Relaxed structures from a DFT study of cyclo[CCH2CH2CH(O)CHCH2CH2CH] adsorbed on Rh(111)

They can include metastable forms and reference structures, such as a clean host or a free molecule. Learned potentials proposed many of the starting structures, and made any amorphous part.

A slab (C8H11ORh64), relaxed in rev-vdW-DF2 with the first 32 atoms held:
84
Lattice="10.7803 0 0 -5.3901 9.336 0 0 0 25" pbc="T T F"
Rh 0 1.556 6
Rh 2.695 1.556 6
Rh 5.39 1.556 6
Rh 8.085 1.556 6
Rh -1.347 3.89 6
Rh 1.347 3.89 6
Rh 4.043 3.89 6
Rh 6.738 3.89 6
Rh -2.695 6.224 6
Rh 0 6.224 6
Rh 2.695 6.224 6
Rh 5.39 6.224 6
Rh -4.043 8.558 6
Rh -1.348 8.558 6
Rh 1.348 8.558 6
Rh 4.043 8.558 6
Rh 1.347 0.778 8.2
Rh 4.043 0.778 8.2
Rh 6.738 0.778 8.2
Rh 9.433 0.778 8.2
Rh 0 3.112 8.2
Rh 2.695 3.112 8.2
Rh 5.39 3.112 8.2
Rh 8.085 3.112 8.2
Rh -1.347 5.446 8.2
Rh 1.347 5.446 8.2
Rh 4.043 5.446 8.2
Rh 6.738 5.446 8.2
Rh -2.695 7.78 8.2
Rh 0 7.78 8.2
Rh 2.695 7.78 8.2
Rh 5.39 7.78 8.2
Rh 2.68 0.002 10.358
Rh 5.395 0.001 10.364
Rh 8.094 0.006 10.403
Rh 1.321 2.335 10.387
Rh 4.039 2.349 10.354
Rh 6.739 2.335 10.382
Rh 9.404 2.323 10.394
Rh -0.007 4.668 10.361
Rh 2.692 4.675 10.355
Rh 5.382 4.685 10.369
Rh 8.077 4.671 10.36
Rh -1.356 7.006 10.362
Rh 1.354 7.011 10.36
Rh 4.037 7.01 10.387
Rh 6.719 7.005 10.367
Rh 5.379 9.326 10.361
Rh 2.706 1.577 12.52
Rh 5.355 1.576 12.521
Rh -1.351 3.92 12.522
Rh 1.349 3.922 12.526
Rh 4.029 3.897 12.515
Rh 6.719 3.916 12.527
Rh -2.697 6.225 12.527
Rh -0.023 6.223 12.523
Rh -4.002 8.551 12.511
Rh -1.36 8.568 12.521
Rh 1.282 8.578 12.528
Rh 0.022 1.552 12.552
Rh 8.056 1.573 12.612
Rh 2.683 6.258 12.594
Rh 5.401 6.221 12.663
Rh 4.049 8.587 12.759
C 3.391 7.243 14.207
H -0.108 1.3 14.337
C 10.13 0.264 14.499
O 8.002 1.481 14.584
C 4.639 6.574 14.615
H 1.451 8.119 14.646
H -4.017 8.842 14.622
H 4.475 5.543 14.983
C 2.369 7.774 15.19
C -4.958 8.8 15.235
C 8.932 0.735 15.331
C 5.546 7.33 15.582
H 6.509 6.801 15.669
H 2.013 6.936 15.82
H 9.331 1.423 16.116
C 2.844 8.928 16.084
H 0.718 0.007 16.16
H 7.361 0.022 16.601
H 5.077 7.262 16.582
H 3.525 8.557 16.866

A slab (C8H11ORh64), relaxed in rev-vdW-DF2 with the first 32 atoms held:
84
Lattice="10.7803 0 0 -5.3901 9.336 0 0 0 25" pbc="T T F"
Rh 0 1.556 6
Rh 2.695 1.556 6
Rh 5.39 1.556 6
Rh 8.085 1.556 6
Rh -1.347 3.89 6
Rh 1.347 3.89 6
Rh 4.043 3.89 6
Rh 6.738 3.89 6
Rh -2.695 6.224 6
Rh 0 6.224 6
Rh 2.695 6.224 6
Rh 5.39 6.224 6
Rh -4.043 8.558 6
Rh -1.348 8.558 6
Rh 1.348 8.558 6
Rh 4.043 8.558 6
Rh 1.347 0.778 8.2
Rh 4.043 0.778 8.2
Rh 6.738 0.778 8.2
Rh 9.433 0.778 8.2
Rh 0 3.112 8.2
Rh 2.695 3.112 8.2
Rh 5.39 3.112 8.2
Rh 8.085 3.112 8.2
Rh -1.347 5.446 8.2
Rh 1.347 5.446 8.2
Rh 4.043 5.446 8.2
Rh 6.738 5.446 8.2
Rh -2.695 7.78 8.2
Rh 0 7.78 8.2
Rh 2.695 7.78 8.2
Rh 5.39 7.78 8.2
Rh 2.694 0.002 10.355
Rh 5.395 0.004 10.362
Rh 8.077 0.008 10.369
Rh 10.772 0.01 10.357
Rh 1.337 2.341 10.356
Rh 4.046 2.338 10.362
Rh 6.747 2.338 10.375
Rh 9.418 2.343 10.381
Rh -0.017 4.672 10.384
Rh 2.676 4.661 10.391
Rh 5.384 4.67 10.359
Rh 8.088 4.654 10.372
Rh -4.031 6.992 10.357
Rh -1.334 6.985 10.394
Rh 1.329 6.993 10.398
Rh 4.026 7.001 10.356
Rh 0.018 1.501 12.515
Rh 2.707 1.555 12.514
Rh 5.372 1.563 12.53
Rh 4.067 3.893 12.531
Rh 2.722 6.234 12.529
Rh 5.378 6.234 12.514
Rh -2.723 6.27 12.529
Rh -4.05 8.558 12.515
Rh -1.359 8.593 12.522
Rh 1.354 8.586 12.527
Rh 4.039 8.555 12.521
Rh 1.354 3.898 12.56
Rh 6.757 3.904 12.603
Rh -0.019 6.272 12.61
Rh 8.088 1.547 12.652
Rh -1.316 3.879 12.763
C 7.97 3.77 14.212
H 1.088 3.803 14.335
C -0.086 3.769 14.489
H 0.259 1.633 14.604
C 8.01 2.353 14.616
O -0.091 6.223 14.585
H -3.011 5.888 14.666
H 7.035 1.979 14.983
C -0.245 2.429 15.22
C 7.93 4.917 15.2
C -0.271 5.043 15.325
H 9.146 0.836 15.648
C 9.124 1.936 15.571
H 7.033 4.803 15.839
H 0.374 2.445 16.14
H 0.529 5.035 16.105
C -1.606 5.072 16.086
H 8.842 2.298 16.578
H -1.664 6.038 16.612
H -1.582 4.29 16.86

A slab (C8H11ORh64), relaxed in rev-vdW-DF2 with the first 32 atoms held:
84
Lattice="10.7803 0 0 -5.3901 9.336 0 0 0 25" pbc="T T F"
Rh 0 1.556 6
Rh 2.695 1.556 6
Rh 5.39 1.556 6
Rh 8.085 1.556 6
Rh -1.347 3.89 6
Rh 1.347 3.89 6
Rh 4.043 3.89 6
Rh 6.738 3.89 6
Rh -2.695 6.224 6
Rh 0 6.224 6
Rh 2.695 6.224 6
Rh 5.39 6.224 6
Rh -4.043 8.558 6
Rh -1.348 8.558 6
Rh 1.348 8.558 6
Rh 4.043 8.558 6
Rh 1.347 0.778 8.2
Rh 4.043 0.778 8.2
Rh 6.738 0.778 8.2
Rh 9.433 0.778 8.2
Rh 0 3.112 8.2
Rh 2.695 3.112 8.2
Rh 5.39 3.112 8.2
Rh 8.085 3.112 8.2
Rh -1.347 5.446 8.2
Rh 1.347 5.446 8.2
Rh 4.043 5.446 8.2
Rh 6.738 5.446 8.2
Rh -2.695 7.78 8.2
Rh 0 7.78 8.2
Rh 2.695 7.78 8.2
Rh 5.39 7.78 8.2
Rh 2.694 0.009 10.364
Rh 5.384 0.021 10.403
Rh 8.077 0.021 10.374
Rh 10.767 0.007 10.368
Rh 1.335 2.332 10.361
Rh 4.048 2.326 10.368
Rh 6.735 2.328 10.369
Rh 9.406 2.325 10.384
Rh -0.022 4.676 10.364
Rh 2.699 4.658 10.379
Rh 5.383 4.665 10.357
Rh 8.058 4.66 10.396
Rh -1.354 7.018 10.37
Rh 1.338 7.017 10.361
Rh 4.03 7.012 10.361
Rh 6.731 7.007 10.363
Rh -0.022 1.562 12.534
Rh 2.623 1.573 12.519
Rh -1.354 3.897 12.525
Rh 1.318 3.892 12.529
Rh 3.985 3.913 12.534
Rh 6.738 3.904 12.545
Rh -2.711 6.237 12.53
Rh -0.012 6.204 12.524
Rh 2.692 6.207 12.52
Rh 5.374 6.256 12.521
Rh -4.051 8.559 12.534
Rh 4.042 8.56 12.53
Rh 1.381 8.498 12.556
Rh -1.388 8.588 12.643
Rh 5.38 1.505 12.68
Rh 8.071 1.542 12.679
O 5.716 3.037 14.106
C 5.007 0.089 14.223
C 0.689 8.456 14.513
H 0.251 7.436 14.641
C 7.72 1.751 14.787
H 8.565 2.456 14.906
H 3.554 1.474 15.013
H 9.047 0.126 15.124
C 6.445 2.51 15.235
C 4.404 0.868 15.372
C 8.092 0.487 15.551
C 1.717 8.639 15.62
H 2.305 7.708 15.671
H 6.783 3.4 15.803
H 3.988 0.144 16.099
C 5.409 1.792 16.115
H 8.341 0.774 16.595
H 4.815 2.573 16.615
H 1.152 8.675 16.572
H 5.938 1.249 16.911

A slab (C8H11ORh64), relaxed in rev-vdW-DF2 with the first 32 atoms held:
84
Lattice="10.7803 0 0 -5.3901 9.336 0 0 0 25" pbc="T T F"
Rh 0 1.556 6
Rh 2.695 1.556 6
Rh 5.39 1.556 6
Rh 8.085 1.556 6
Rh -1.347 3.89 6
Rh 1.347 3.89 6
Rh 4.043 3.89 6
Rh 6.738 3.89 6
Rh -2.695 6.224 6
Rh 0 6.224 6
Rh 2.695 6.224 6
Rh 5.39 6.224 6
Rh -4.043 8.558 6
Rh -1.348 8.558 6
Rh 1.348 8.558 6
Rh 4.043 8.558 6
Rh 1.347 0.778 8.2
Rh 4.043 0.778 8.2
Rh 6.738 0.778 8.2
Rh 9.433 0.778 8.2
Rh 0 3.112 8.2
Rh 2.695 3.112 8.2
Rh 5.39 3.112 8.2
Rh 8.085 3.112 8.2
Rh -1.347 5.446 8.2
Rh 1.347 5.446 8.2
Rh 4.043 5.446 8.2
Rh 6.738 5.446 8.2
Rh -2.695 7.78 8.2
Rh 0 7.78 8.2
Rh 2.695 7.78 8.2
Rh 5.39 7.78 8.2
Rh 2.683 0.018 10.4
Rh 5.369 0.008 10.365
Rh 8.079 0.001 10.363
Rh -1.337 2.318 10.39
Rh 1.361 2.333 10.368
Rh 4.035 2.333 10.386
Rh 6.726 2.331 10.359
Rh 0.001 4.663 10.359
Rh 2.691 4.661 10.364
Rh 5.376 4.659 10.368
Rh 8.069 4.665 10.354
Rh -4.05 7.014 10.38
Rh -1.357 7.011 10.359
Rh 1.339 7.005 10.364
Rh 4.037 7.005 10.359
Rh -5.373 9.327 10.388
Rh -0.012 1.587 12.549
Rh 8.05 1.559 12.531
Rh -1.377 3.901 12.523
Rh 1.311 3.94 12.516
Rh 6.736 3.893 12.515
Rh -2.702 6.202 12.519
Rh -0.019 6.227 12.523
Rh 2.679 6.242 12.523
Rh 5.368 6.215 12.518
Rh -1.347 8.517 12.521
Rh 1.332 8.559 12.53
Rh 4.002 8.561 12.528
Rh 5.37 1.554 12.626
Rh 4.018 3.931 12.613
Rh -4.08 8.522 12.604
Rh 2.688 1.568 12.792
C 4.219 1.807 14.26
H 0.4 1.519 14.381
C 1.547 1.6 14.552
C 4.107 3.239 14.588
H -1.976 8.392 14.598
O -4.348 8.581 14.575
H 1.052 3.672 14.699
H 5.068 3.679 14.924
C 1.762 0.244 15.268
C 1.642 2.934 15.303
H 5.289 0.335 15.402
C 4.307 0.839 15.434
C -2.165 9.104 15.442
C 3.01 3.561 15.596
H 2.893 4.653 15.687
H 1.067 2.852 16.248
H 1.297 0.322 16.279
H -2.088 8.483 16.349
H 4.283 1.414 16.377
H 3.37 3.215 16.584

A slab (C8H11ORh64), relaxed in rev-vdW-DF2 with the first 32 atoms held:
84
Lattice="10.7803 0 0 -5.3901 9.336 0 0 0 25" pbc="T T F"
Rh 0 1.556 6
Rh 2.695 1.556 6
Rh 5.39 1.556 6
Rh 8.085 1.556 6
Rh -1.347 3.89 6
Rh 1.347 3.89 6
Rh 4.043 3.89 6
Rh 6.738 3.89 6
Rh -2.695 6.224 6
Rh 0 6.224 6
Rh 2.695 6.224 6
Rh 5.39 6.224 6
Rh -4.043 8.558 6
Rh -1.348 8.558 6
Rh 1.348 8.558 6
Rh 4.043 8.558 6
Rh 1.347 0.778 8.2
Rh 4.043 0.778 8.2
Rh 6.738 0.778 8.2
Rh 9.433 0.778 8.2
Rh 0 3.112 8.2
Rh 2.695 3.112 8.2
Rh 5.39 3.112 8.2
Rh 8.085 3.112 8.2
Rh -1.347 5.446 8.2
Rh 1.347 5.446 8.2
Rh 4.043 5.446 8.2
Rh 6.738 5.446 8.2
Rh -2.695 7.78 8.2
Rh 0 7.78 8.2
Rh 2.695 7.78 8.2
Rh 5.39 7.78 8.2
Rh 1.344 2.333 10.36
Rh 4.035 2.343 10.382
Rh 6.729 2.345 10.366
Rh 9.427 2.334 10.364
Rh -0.001 4.669 10.36
Rh 2.713 4.656 10.395
Rh 5.376 4.68 10.403
Rh 8.071 4.678 10.36
Rh -1.355 7.001 10.354
Rh 1.357 6.987 10.386
Rh 4.052 7.004 10.359
Rh 6.729 7.001 10.383
Rh -2.71 9.326 10.372
Rh -0.017 9.332 10.353
Rh 2.697 9.33 10.357
Rh 5.392 9.325 10.37
Rh 2.673 1.546 12.526
Rh 5.384 1.532 12.519
Rh -0.005 1.564 12.527
Rh 8.072 1.557 12.522
Rh 6.753 3.846 12.532
Rh -1.344 3.881 12.522
Rh 1.312 3.885 12.526
Rh -0.037 6.224 12.529
Rh -1.352 8.555 12.518
Rh 1.312 8.569 12.518
Rh 4.01 8.608 12.512
Rh 4.036 3.871 12.612
Rh -2.725 6.211 12.599
Rh 2.675 6.253 12.556
Rh -4.053 8.577 12.654
Rh 5.351 6.226 12.765
C 6.844 6.343 14.209
H 2.951 6.29 14.34
C 4.121 6.335 14.497
O 4.132 3.883 14.586
C -3.984 7.759 14.614
H 3.77 8.468 14.614
H 7.05 4.226 14.655
H -3.01 8.136 14.982
C 6.889 5.194 15.196
C 4.276 7.674 15.229
C 4.311 5.063 15.331
C 5.687 8.17 15.576
H -5.118 9.269 15.658
H -2.99 5.306 15.829
C 5.65 5.032 16.086
H 3.515 5.066 16.115
H 3.66 7.655 16.152
H 5.712 4.063 16.606
H 5.977 7.804 16.579
H 5.628 5.81 16.865
